Relaxed surfaces of NBe8Ge8P15 (P1)

Miller indices refer to the conventional cell with roughly a = 10.2 Å, b = 10.2 Å, c = 6.3 Å, alpha = 65.9°, beta = 65.9°, gamma = 90.0°. A slab's termination, or an adsorbate's site, needn't be the most stable one. Unless it was free, the lattice is the bulk crystal's, which may come from another functional.

A (1-10) slab (16 Be, 16 Ge, 2 N and 30 P atoms), relaxed in r2SCAN with the first 31 atoms held:
64
Lattice="6.2815 0 0 -2.0665 11.8425 0 0 0 26.8855" pbc="T T F"
P 3.172 2.049 10.733
P -0.959 8.139 10.718
Ge 1.057 2.97 10.796
Be -1.028 5.961 10.773
Ge 3.155 8.903 10.775
P 1 5.276 10.88
P 3.139 11.189 10.987
Be 0.911 11.708 11.132
P 4.142 5.265 12.508
Ge 4.209 2.933 12.59
Be 2.081 5.96 12.606
Ge 0.016 9.119 12.6
N 0.033 11.106 12.587
Be -1.681 11.701 12.583
P 0.101 2.084 12.686
P 2.128 8.136 12.691
P 3.246 11.021 14.234
Ge 0.999 11.758 14.195
P 1.106 5.114 14.325
Be 1.045 2.966 14.388
Ge -1.036 5.959 14.436
Be 3.155 8.898 14.414
P 3.062 2.234 14.457
P -1.08 8.289 14.499
P -0.061 2.312 16.107
P 2.048 8.231 16.132
Ge 6.246 0.008 16.188
Be 4.174 2.947 16.19
P 0.072 11.032 16.24
Ge 2.072 5.925 16.26
Be 0 8.858 16.258
P 3.186 2.372 6.92
P 1.169 5.182 6.928
P -0.98 8.309 6.922
P 3.273 11.125 6.978
Be 1.307 3.121 7.507
Ge -0.815 6.179 7.48
Be 3.425 9.053 7.504
Ge 3.361 0.276 7.576
P -0.069 2.306 8.875
Be 4.133 2.857 8.91
Ge 2.094 5.93 8.925
P 2.036 8.238 8.851
Be -0.028 8.856 8.876
P 4.223 5.05 9.04
Ge 4.186 11.84 8.99
P 0.058 10.991 9.17
P 4.247 5.119 16.341
P 3.146 2.097 17.971
P -0.983 7.978 18.024
Ge 1.023 2.981 18.053
Ge 3.178 8.886 18.083
P 3.105 11.2 18.144
Be 1.044 11.788 18.096
P 1.002 5.265 18.231
Be 5.132 5.806 18.306
Ge 4.388 3.359 19.409
N 4.103 5.113 19.429
Be 2.693 5.888 19.414
Be 0.247 0.197 19.525
Ge 0.304 9.089 19.556
P 0.07 2.32 20.074
P 2.32 8.049 20.058
P 0.098 11.254 20.056

A (1-10) slab (16 Be, 16 Ge, 2 N and 30 P atoms), relaxed in r2SCAN with the first 30 atoms held:
64
Lattice="6.2815 0 0 -2.0665 11.8425 0 0 0 26.8112" pbc="T T F"
Be 1.045 2.966 10.62
P 1.106 5.114 10.557
Be 3.155 8.898 10.646
P 3.062 2.234 10.689
Ge -1.036 5.959 10.669
P -1.08 8.289 10.731
P -0.061 2.312 12.339
Ge 6.246 0.008 12.42
Be 4.174 2.947 12.423
P 2.048 8.231 12.364
Ge 2.072 5.925 12.492
Be 0 8.858 12.49
P 0.072 11.032 12.472
P 4.237 5.103 12.616
P 3.219 2.216 14.195
P -0.999 7.969 14.211
Be 3.15 0.038 14.251
Ge 1.051 2.98 14.252
Ge 3.168 8.89 14.273
P 3.111 11.196 14.357
P 1.035 5.266 14.464
Be 5.089 5.785 14.61
P -0.028 11.185 15.985
Be 6.259 0.037 16.083
Ge 4.194 3.196 16.077
N 4.211 5.183 16.064
Be 2.497 5.778 16.06
Ge 0.039 8.852 16.067
P 0.024 2.213 16.168
P 2.212 8.004 16.163
P 1.129 5.377 6.77
P 3.129 2.011 6.891
P -0.856 8.281 6.86
P 3.09 11.305 7.038
Ge 1.271 3.251 7.36
Be -0.712 6.168 7.419
Ge 3.389 9.177 7.38
Be 1.066 11.814 7.739
P 4.14 5.266 8.72
Be 2.048 5.903 8.741
Ge 4.185 2.908 8.758
Ge 0.031 9.124 8.825
Be -1.674 11.699 8.781
P 0.071 2.066 8.873
P 2.117 8.078 8.91
N 0.022 11.111 8.878
P 3.254 11.034 10.456
Ge 1.006 11.766 10.479
P 1.117 5.042 17.728
Ge 5.183 5.839 17.665
P 3.214 10.983 17.83
Ge 3.158 0.026 17.901
P -1.111 8.153 17.939
P 3.091 2.353 17.983
Be 1.021 2.914 17.992
Be 3.124 8.819 17.968
Be 4.481 3.114 19.345
Ge 2.287 6.187 19.313
Be 0.272 8.978 19.319
Ge 0.236 0.271 19.378
P 4.331 5.206 19.725
P 2.155 8.295 19.935
P 0.143 11.07 19.87
P 0.074 2.393 19.96

A (100) slab (16 Be, 16 Ge, 2 N and 30 P atoms), relaxed in r2SCAN with the first 35 atoms held:
64
Lattice="6.2815 0 0 2.1114 9.3558 0 0 0 32.5108" pbc="T T F"
Be 3.118 1.4 11.203
P 5.165 1.081 11.728
P 3.074 5.728 11.771
Be 4.155 7.497 12.334
Be 6.244 2.803 12.4
P 2.011 2.309 12.806
P 6.216 6.982 12.81
Ge 3.131 4.204 13.504
Ge 7.319 8.914 13.493
P 3.18 8.293 14.076
P 5.246 3.573 14.178
Ge 2.035 0.949 14.672
Ge 6.283 5.569 14.668
P 4.2 0.525 15.388
P 2.175 5.107 15.386
Be 3.12 6.982 15.78
Be 5.051 2.5 16.121
P 0.998 2.059 16.431
P 5.136 6.573 16.39
Be 6.248 8.367 16.935
Be 2.46 3.619 17.044
P 2.014 7.9 17.374
N 4.174 3.246 17.507
Ge 5.14 4.904 18.02
Ge 1.014 0.449 18.067
P 1.105 4.467 18.615
P 5.293 9.276 18.623
Ge 4.156 1.998 19.054
Ge 2.039 6.505 19.21
P 6.269 1.446 19.873
P 4.213 6.027 19.876
Be 5.224 7.942 20.344
Be 1.015 3.263 20.374
P 3.061 2.944 20.899
P 7.252 7.591 20.942
P 3.084 0.22 7.071
Be 1.228 0.902 7.705
P 4.281 5.901 8.011
Be 4.522 1.458 8.211
Be 2.411 6.546 8.319
N 6.182 1.236 8.479
Ge 0.929 3.305 8.609
Ge 5.132 7.983 8.708
P 3.196 2.668 9.429
P 7.283 7.423 9.47
Ge 6.278 0.065 10.007
Ge 4.196 4.656 10.032
P 6.359 4.152 10.694
P 4.249 8.884 10.687
Be 7.308 6.034 11.193
Be 8.329 9.341 21.452
Be 4.119 4.722 21.629
P 4.073 8.778 21.882
P 6.229 4.268 22.03
Ge 2.989 1.328 22.559
Ge 7.425 6.142 22.806
P 5.124 0.816 23.204
Ge 6.465 2.581 23.515
P 3.235 5.469 23.47
Ge 4.262 7.537 23.846
Be 7.615 8.717 24.624
P 1.933 1.699 24.718
P 6.382 6.998 24.68
P 3.286 9.058 25.388

A (110) slab (16 Be, 16 Ge, 2 N and 30 P atoms), relaxed in r2SCAN with the first 32 atoms held:
64
Lattice="6.2815 0 0 0.0077 14.49 0 0 0 23.8397" pbc="T T F"
Be 4.147 0.002 10.109
Ge 1.03 1.833 10.109
Ge 4.139 3.656 10.143
Ge 4.143 10.829 10.139
Be 1.046 12.659 10.108
Ge 0.962 8.836 10.231
Be 0.874 5.774 10.282
Be 4.563 7.224 10.289
P 3.101 5.628 10.802
P 3.074 12.766 10.793
P 6.216 14.394 10.804
N 6.278 7.228 10.884
P 3.173 1.721 10.954
P 0.022 3.78 10.965
P 3.209 8.875 10.968
P 0.035 10.881 10.958
Ge 6.26 7.241 12.871
Be 3.112 1.785 13.103
Be 6.24 3.587 13.121
Ge 3.117 5.417 13.087
Be 3.118 9.056 13.092
Be 6.244 10.9 13.131
Ge 3.131 12.683 13.099
Ge 6.283 14.476 13.136
P 5.165 9.141 13.7
P 5.128 1.854 13.834
P 2.006 3.504 13.756
P 2.011 10.774 13.759
P 5.285 5.36 13.852
P 2.091 7.333 13.855
P 2.167 0.083 13.985
P 5.246 12.621 14.02
Ge 2.102 7.305 6.736
Ge 2.168 14.447 6.707
Ge 5.288 12.73 6.751
Ge 5.278 5.507 7.515
Be 5.247 1.74 7.601
Be 5.245 9.105 7.639
Be 2.012 3.665 7.664
Be 2.065 10.928 7.699
P 1.047 1.826 7.78
P 4.124 3.544 7.753
P 4.163 10.876 7.806
P 4.196 0.01 7.945
P 1.03 9.077 7.91
P 1.067 12.713 7.94
P 4.156 7.367 7.995
P 1.158 5.531 8.061
Be 5.455 6.022 15.946
P 1.443 6.396 15.897
Ge 2.336 11.478 15.938
Ge 2.407 4.105 15.999
Ge 5.601 9.413 16.055
P 4.735 11.81 16.098
P 1.566 13.79 16.07
Ge 5.484 2.157 16.21
Be 5.488 13.881 16.543
N 4.571 0.631 16.77
Be 2.992 0.813 16.83
Be 2.557 8.032 16.755
P 4.559 4.197 16.886
P 4.572 7.685 17.099
P 1.404 2.367 17.152
P 1.357 9.769 17.186

A (010) slab (16 Be, 16 Ge, 2 N and 30 P atoms), relaxed in r2SCAN with the first 38 atoms held:
64
Lattice="6.2815 0 0 -2.1037 9.3581 0 0 0 33.274" pbc="T T F"
Be 4.147 3.724 11.505
Be -0.041 8.406 11.569
P -0.073 4.088 12.105
P 2.006 8.743 12.113
Be 1.038 2.304 12.664
Be 3.112 6.998 12.695
P 3.066 2.82 13.127
P -1.153 7.515 13.218
Ge 4.135 0.906 13.846
Ge -0.006 5.627 13.859
P 0.027 1.465 14.447
P 2.167 6.239 14.455
Ge 3.124 4.215 14.965
Ge -1.149 8.78 15.179
P -1.044 4.75 15.718
P 1.098 9.276 15.725
Be -0.045 2.854 16.119
Be 2.452 7.567 16.243
P 2.003 3.154 16.684
N 4.166 7.947 16.701
Be -1.238 6.44 17.156
Be 3.111 1.402 17.255
P 5.157 1.853 17.672
P 0.99 6.657 17.65
Ge 4.149 9.215 18.232
Ge 2.027 4.712 18.388
P 2.083 0.55 18.935
P 4.193 5.329 18.946
Ge 5.2 3.279 19.516
Ge 1.006 7.939 19.554
P 1.061 3.727 20.24
P 3.174 8.379 20.182
Be 2.036 1.861 20.673
Be 4.129 6.543 20.737
P 4.097 2.225 21.273
P -0.105 6.881 21.282
Be 5.208 0.442 21.833
Be 1.001 5.136 21.864
P 4.307 5.261 7.184
Be 2.495 4.552 7.61
Be 5.103 3.664 8.351
P 0.95 3.648 8.554
P 2.147 8.169 8.647
Ge 2.028 1.489 8.888
Ge 4.037 6.605 9.042
P 4.083 2.419 9.737
P 0.281 7.24 9.795
Ge 5.104 0.418 10.312
Ge 1.109 5.12 10.381
P 1.036 0.855 10.97
P 3.28 5.602 11.054
P 0.97 0.885 22.305
P 3.036 5.672 22.329
Ge 4.095 3.754 23.008
Ge 0.039 8.377 23.103
P 2.159 9.085 23.648
P -0.053 4.341 23.72
Ge 1.206 2.482 23.872
Ge 3.105 7.07 24.223
P 3.149 2.805 24.995
Be 0.463 6.089 25.023
P -1.026 7.611 25.022
N 2.002 6.118 25.384
Be 2.475 4.701 25.461

A (111) slab (16 Be, 16 Ge, 2 N and 30 P atoms), relaxed in r2SCAN with the first 32 atoms held:
64
Lattice="9.591 0 0 1.3541 9.4955 0 0 0 23.6344" pbc="T T F"
P 4.757 2.74 9.919
P 4.12 6.448 9.921
P 10.108 7.564 9.904
N 8.214 1.608 10.009
P 2.085 0.469 10.07
P 1.272 3.817 10.063
P 7.659 5.076 10.086
P 6.846 8.666 10.069
Be 8.748 3.212 10.635
Ge 9.435 0.181 10.659
Ge 6.384 1.263 10.7
Be 2.762 2.393 10.726
Ge 1.992 5.957 10.727
Be 8.191 7.089 10.73
Be 4.757 8.361 10.736
Ge 5.484 4.751 10.767
P 2.767 2.513 12.868
P 8.689 3.5 12.908
P 8.222 7.243 12.87
P 4.652 8.317 12.876
P 2.127 5.971 13.028
P 10.862 9.451 12.979
P 6.316 1.281 13.064
P 5.456 4.634 13.098
Ge 4.122 0.827 13.664
Ge 0.665 2.017 13.69
Be 3.419 4.385 13.692
Ge 9.543 5.525 13.665
Ge 6.126 6.745 13.703
Be 2.688 7.946 13.664
Be 8.864 9.124 13.69
Be 6.845 3.19 14.113
P 3.205 0.669 6.4
P 8.907 5.315 6.689
P 2.889 4.34 6.761
P 5.368 6.445 6.76
P 9.428 1.839 7.003
Be 3.965 2.603 7.002
Ge 5.938 8.55 7.098
Be 9.232 7.231 7.495
Ge 0.875 3.831 7.669
Ge 1.366 0.335 7.808
Ge 6.941 5.038 7.841
Be 3.461 6.096 7.829
P 5.916 2.845 7.93
P 1.699 7.617 7.851
P 7.977 8.937 8.055
Be 7.771 1.547 8.359
N 6.851 3.249 15.792
P 3.415 4.268 15.947
P 2.562 8.073 15.918
P 8.827 9.202 15.854
P 4.137 0.836 16.003
P 0.649 2.044 16.013
P 9.456 5.49 16.006
Be 7.424 4.739 16.054
P 6.261 6.668 16.072
Be 2.06 0.492 16.208
Be 1.343 4.006 16.196
Ge 3.995 6.395 16.199
Be 6.851 8.737 16.191
Ge 7.961 1.872 16.907
Ge 5.23 2.892 16.935
Ge 10.066 7.594 17.122

A (2-10) slab (24 Be, 24 Ge, 3 N and 45 P atoms), relaxed in r2SCAN with the first 36 atoms held:
96
Lattice="6.2815 0 0 0.0449 19.1828 0 0 0 27.1904" pbc="T T F"
P 2.139 0.622 11.207
P 2.212 10.178 11.295
Ge 1.051 4.805 11.423
Ge 1.075 14.427 11.453
P 3.219 4.075 11.659
P 3.218 13.602 11.668
Be 2.497 8.078 12.04
Be 2.111 17.799 12.044
P 4.16 17.17 12.165
N 4.211 7.529 12.269
Be 3.15 2.079 12.533
Be 3.157 11.636 12.538
P 5.178 1.486 12.89
P 5.173 10.985 12.878
Ge 4.194 5.693 13.031
Ge 4.184 15.084 13.153
P 0.024 4.817 13.487
Ge 5.177 8.74 13.512
P 0.067 14.369 13.579
Ge 5.28 18.502 13.683
P 1.143 8.072 13.826
P 1.113 17.625 13.973
Be 6.259 2.771 14.23
Be 6.285 12.3 14.214
P 2.038 2.09 14.402
P 2.051 11.68 14.377
Be 1.052 6.174 14.795
P 3.098 5.642 15.103
P 3.146 15.218 15.229
Be 0.919 15.754 15.167
Ge 2.076 9.577 15.322
Ge 2.151 19.144 15.358
P 4.25 8.839 15.679
P 4.324 18.395 15.768
Ge 3.142 3.461 15.925
Ge 3.162 13.022 15.895
Ge 5.107 15.044 6.874
Ge 4.978 5.52 7.014
P 1.044 5.447 7.09
P 1.176 15.182 7.059
P 2.181 8.925 7.522
P 3.19 2.737 8.059
P 3.296 12.483 8.13
Be 0.332 9.23 8.208
N 2.072 18.461 8.174
Be 0.6 18.822 8.182
Be 1.352 3.687 8.271
Be 1.444 13.415 8.291
Ge 2.03 6.839 8.649
Ge 2.162 16.592 8.615
Ge 3.024 0.656 9.011
P 4.32 15.831 8.961
P 4.225 6.204 9.139
Ge 3.088 10.429 9.104
P 5.261 19.057 9.414
Be 4.093 4.041 9.632
P 5.16 9.414 9.613
Be 4.169 13.733 9.672
P 6.2 3.473 9.863
P 6.267 13.075 9.89
Be 5.303 17.109 10.333
Be 5.082 7.495 10.727
P 1.053 16.576 10.686
Ge 6.283 1.391 10.841
P 1.021 7.006 10.779
Ge 0.063 10.959 10.884
P 5.291 2.645 16.245
P 5.332 12.289 16.192
Be 4.623 16.288 16.405
Be 4.163 6.853 16.459
P 6.191 6.176 16.563
N 6.295 15.744 16.651
Be 5.159 0.673 17.127
Be 5.203 10.306 17.091
P 0.921 0.033 17.405
P 0.952 9.702 17.422
Ge 6.288 13.969 17.531
Ge 6.27 4.185 17.722
Ge 0.87 16.938 17.907
P 2.163 13.011 18.014
P 2.18 3.344 18.077
Ge 0.893 7.5 18.12
P 3.067 16.29 18.231
Be 2.383 1.199 18.427
P 3.02 6.733 18.371
Be 2.376 10.89 18.407
Be 3.485 14.41 18.895
Be 3.448 4.81 18.985
P 4.272 0.824 19.231
P 4.288 10.463 19.173
Ge 4.292 17.808 19.316
Ge 4.314 8.262 19.375
P 5.443 14.345 19.677
P 5.385 4.766 19.835
P 6.083 16.47 19.961
P 6.039 6.908 20.129

A (211) slab (24 Be, 24 Ge, 3 N and 45 P atoms), relaxed in r2SCAN with the first 36 atoms held:
96
Lattice="9.591 0 0 -0.0287 12.5652 0 0 0 27.2034" pbc="T T F"
P 9.508 5.194 11.228
P 9.48 11.416 11.309
Ge 4.122 6.286 11.422
Ge 4.129 0.007 11.489
P 3.298 4.146 11.671
P 3.374 10.399 11.688
Be 7.51 5.241 12.009
Be 7.365 11.152 12.099
P 6.868 3.196 12.171
N 6.831 9.442 12.302
Be 1.334 4.189 12.541
Be 1.38 10.472 12.564
P 0.773 2.148 12.91
P 0.702 8.467 12.892
Ge 4.772 3.148 13.141
Ge 5.002 9.463 13.074
P 4.11 7.32 13.502
Ge 8.052 8.489 13.548
P 4.102 1.001 13.602
Ge 8.189 2.054 13.682
P 7.371 6.27 13.876
P 7.306 12.477 13.968
Be 2.065 1.061 14.242
Be 2.02 7.365 14.234
P 1.383 5.294 14.417
P 1.384 11.587 14.397
Be 5.454 6.24 14.828
Be 5.491 0.205 15.177
P 4.922 4.161 15.208
P 4.933 10.592 15.15
Ge 8.847 5.24 15.358
Ge 8.873 11.536 15.356
P 8.126 9.383 15.7
P 8.126 3.04 15.781
Ge 2.739 10.474 15.894
Ge 2.747 4.195 15.962
Ge 4.716 2.364 6.904
Ge 4.863 8.549 7.024
P 4.716 0.013 7.067
P 4.914 6.198 7.112
P 8.189 11.398 7.501
Be 8.636 0.685 8.097
P 2.07 4.135 8.084
P 2.153 10.349 8.143
N 8.185 5.339 8.23
Be 3.094 5.942 8.282
Be 8.475 6.828 8.322
Be 2.995 12.237 8.317
Ge 6.092 11.563 8.607
Ge 6.316 5.245 8.685
P 5.516 3.07 9.016
Ge 9.572 4.335 9.046
P 5.526 9.375 9.125
Ge 0.098 10.52 9.1
P 8.769 2.147 9.487
P 8.71 8.437 9.584
Be 3.361 3.231 9.655
Be 3.414 9.483 9.688
P 2.773 1.11 9.923
P 2.788 7.397 9.867
Be 6.801 2.016 10.378
P 6.289 6.423 10.743
Be 6.805 8.593 10.726
P 6.281 12.513 10.747
Ge 0.668 1.012 10.897
Ge 0.701 7.325 10.867
P 2.013 2.025 16.234
P 1.934 8.321 16.235
Be 6.029 2.754 16.435
Be 6.123 9.442 16.445
P 5.457 7.415 16.564
N 5.48 1.091 16.682
Be 9.554 8.43 17.094
Be 0.029 2.167 17.154
P 8.95 0.148 17.406
P 8.989 6.374 17.454
Ge 3.703 1.076 17.562
Ge 3.468 7.349 17.725
Ge 6.679 0.245 17.938
P 2.697 11.488 18.008
P 2.66 5.146 18.115
Ge 6.778 6.425 18.12
P 5.988 10.641 18.291
P 6.037 4.273 18.356
Be 0.54 11.286 18.4
Be 0.55 4.92 18.465
Be 4.093 10.18 18.94
Be 4.131 3.871 18.975
P 0.138 9.377 19.165
P 0.158 3.025 19.265
Ge 7.53 9.381 19.333
Ge 7.548 3.012 19.392
P 4.081 1.894 19.721
P 4.045 8.262 19.824
P 6.199 1.235 20.024
P 6.198 7.638 20.098

A (011) slab (16 Be, 16 Ge, 2 N and 30 P atoms), relaxed in r2SCAN with the first 22 atoms held:
64
Lattice="9.591 0 0 2.7369 9.8761 0 0 0 25.248" pbc="T T F"
P 6.035 2.336 10.775
P 7.494 7.245 10.756
Be 4.071 1.566 11.184
Be 5.499 6.483 11.194
P 2.654 3.182 11.537
P 4.009 8.02 11.517
Be 11.485 7.193 11.612
Be 10.247 2.494 11.911
P 10.396 9.015 12.29
P 9.052 4.192 12.4
Ge 6.859 3.468 12.608
Ge 8.22 8.347 12.64
P 4.12 0.336 12.979
P 5.504 5.296 12.981
Ge 3.402 4.406 13.342
Ge 4.729 9.336 13.331
P 0.517 1.239 13.635
P 1.834 6.062 13.605
Be 8.191 0.365 14.011
P 6.846 2.023 14.427
Be 9.582 5.092 14.383
P 8.193 6.856 14.436
P 5.609 2.624 7.13
Ge 7.487 1.259 7.424
P 7.376 6.581 7.469
P 1.894 3.616 7.778
P 3.352 8.178 7.847
Ge 3.602 2.037 7.99
Ge 5.165 6.732 8.065
Be 9.497 2.904 8.338
P 8.03 4.667 8.62
P 9.703 9.117 8.639
Be 11.199 7.483 9.024
Be 7.672 8.381 8.959
Be 6.132 3.614 9.078
P 3.551 0.229 9.374
P 4.764 5.177 9.61
Ge 4.054 9.488 9.68
Ge 2.494 4.719 9.789
P 9.569 1.538 10.044
N 10.934 6.278 10.163
Ge 7.498 0.561 10.505
Ge 9.074 5.609 10.527
Be 4.765 1.354 14.81
Be 6.175 6.332 14.773
P 3.515 3.079 15.209
P 4.829 7.975 15.237
Ge 1.243 2.448 15.573
Ge 2.663 7.111 15.571
N 9.598 3.968 15.698
P 10.86 8.951 15.896
Ge 7.788 3.363 16.124
Ge 8.728 8.052 16.336
P 4.616 0.09 16.646
P 6.5 5.217 16.591
Be 5.267 9.599 16.581
Be 4.25 4.327 16.898
Be 10.026 5.058 16.888
Be 8.828 0.533 17.23
P 2.532 5.627 17.32
P 1.244 1.152 17.425
Ge 5.297 2.104 17.665
P 8.266 6.181 17.757
P 7.596 2.059 18.014
